Relaxed crystal structures

La2SbTe (R-3m), relaxed in r2SCAN:
{"group": "R-3m", "cell": {"a": 4.618, "c": 22.624}, "sites": [["Sb", "3a", 0, 0, 0], ["Te", "3b", 0, 0, 0.5], ["La", "6c", 0, 0, 0.253]]}
